Relaxed structures: P-3m1 La2O3(01-11) on I4/mmm Sm2O2Te(101)

1 cell of La2O3(01-11) on 1 of Sm2O2Te(101), with [2-1-10] along [010]; the film is strained by +1.7% and −4.6% in the plane and +0.9% along its normal. The learned potential PET-MAD placed the film on the substrate, for up to three pairs of terminations. DFT then relaxed up to 6 Å on each side of the interface, with the rest of the substrate held and the rest of the film rigid, and the same atoms of each slab alone.

The interface (14 La, 31 O, 10 Sm and 5 Te atoms), relaxed in r2SCAN+rVV10:
60
Lattice="3.9914 0 0 -1.9957 6.6445 0 0 0 51.84" pbc="T T F"
Sm 0.001 0.414 6.613
O 1.996 1.346 6.632
Te -0.005 4.701 7.544
O 0 1.149 8.57
Sm 1.995 2.169 8.744
Sm 1.995 6.138 10.085
O 1.996 0.574 10.354
Te 0 3.597 11.238
O 1.996 6.619 12.189
Sm 1.996 1.059 12.531
Sm 1.996 4.936 13.751
O 0 6.02 14.093
Te 0 2.398 15.045
O 1.996 5.42 15.996
Sm 0 6.504 16.338
Sm 1.996 3.737 17.558
O 0 4.821 17.9
Te 0 1.199 18.852
O 1.996 4.247 19.811
Sm 0.001 5.377 20.074
Sm 1.997 2.667 21.54
O 0.001 3.725 21.663
Te 0.002 0.28 22.72
Sm 0.002 4.661 23.69
O 1.998 3.526 23.829
O 0.002 4.596 25.938
La 1.998 3.38 26.507
O 0.002 1.674 27.041
La 0.004 6.57 27.196
O 1.998 5.458 27.76
O 1.998 2.916 28.884
La 0.003 1.846 29.528
O 1.999 0.018 29.676
La 1.999 4.946 30.075
O 0.003 3.881 30.794
O 0.003 1.17 31.863
La 1.999 0.098 32.539
O 1.999 4.988 32.806
La 0.003 3.234 33.072
O 1.999 2.163 33.749
O 0.003 6.232 34.856
La 1.999 5.16 35.533
O 0.003 3.406 35.799
La 1.999 1.651 36.065
O 0.003 0.58 36.743
O 1.999 4.649 37.85
La 0.004 3.577 38.527
O 1.999 1.823 38.793
La 0.004 0.069 39.059
O 0.003 5.642 39.736
O 0.005 3.002 40.815
La 1.999 1.915 41.471
O 0.002 0.177 41.848
La 0.003 5.047 42.069
O 1.999 3.933 42.702
O 1.999 1.403 43.755
La 0.002 0.335 44.413
O 0.004 5.251 44.584
La 1.995 3.406 44.99
O 0.003 2.278 45.584

The slab of I4/mmm Sm2O2Te(101) alone (10 O, 10 Sm and 5 Te atoms), relaxed in r2SCAN+rVV10:
25
Lattice="3.9914 0 0 -1.9957 6.6445 0 0 0 30.24" pbc="T T F"
Sm 0.001 0.414 6.687
O 1.996 1.346 6.706
Te -0.005 4.701 7.618
O 0 1.149 8.644
Sm 1.995 2.169 8.818
Sm 1.995 6.138 10.159
O 1.996 0.574 10.427
Te 0 3.597 11.311
O 1.996 6.619 12.263
Sm 1.996 1.059 12.605
Sm 1.996 4.936 13.825
O 0 6.02 14.167
Te 0 2.398 15.118
O 1.996 5.42 16.07
Sm 0 6.504 16.412
Sm 1.996 3.737 17.632
O 0 4.821 17.974
Te 0 1.199 18.925
O 1.996 4.217 19.885
Sm 0 5.356 20.171
Sm 1.996 2.572 21.553
O 0 3.67 21.749
Te 0 0.109 22.731
O 1.995 3.413 23.742
Sm 0 4.413 23.767

The strained slab of P-3m1 La2O3(01-11) alone (14 La and 21 O atoms), relaxed in r2SCAN+rVV10:
35
Lattice="3.9914 0 0 -1.9957 6.6445 0 0 0 33.6" pbc="T T F"
O 0.015 4.801 6.975
La 2.011 3.687 7.582
O 0.014 1.829 7.974
La 2.011 0.112 8.154
O 2.01 5.683 8.818
O 2.01 3.116 9.865
La 0.014 2.01 10.52
O 2.01 0.233 10.732
La 2.01 5.139 11.107
O 0.014 4.054 11.787
O 0.015 1.375 12.863
La 2.01 0.303 13.54
O 2.01 5.193 13.806
La 0.015 3.439 14.072
O 2.01 2.368 14.75
O 0.015 6.436 15.857
La 2.01 5.365 16.534
O 0.014 3.611 16.8
La 2.01 1.856 17.066
O 0.014 0.785 17.743
O 2.01 4.854 18.851
La 0.015 3.782 19.528
O 2.01 2.028 19.794
La 0.015 0.274 20.06
O 0.014 5.847 20.737
O 0.016 3.207 21.815
La 2.011 2.12 22.471
O 0.013 0.382 22.849
La 0.014 5.252 23.07
O 2.01 4.138 23.702
O 2.011 1.608 24.756
La 0.013 0.54 25.414
O 0.015 5.456 25.585
La 2.006 3.611 25.991
O 0.014 2.483 26.585
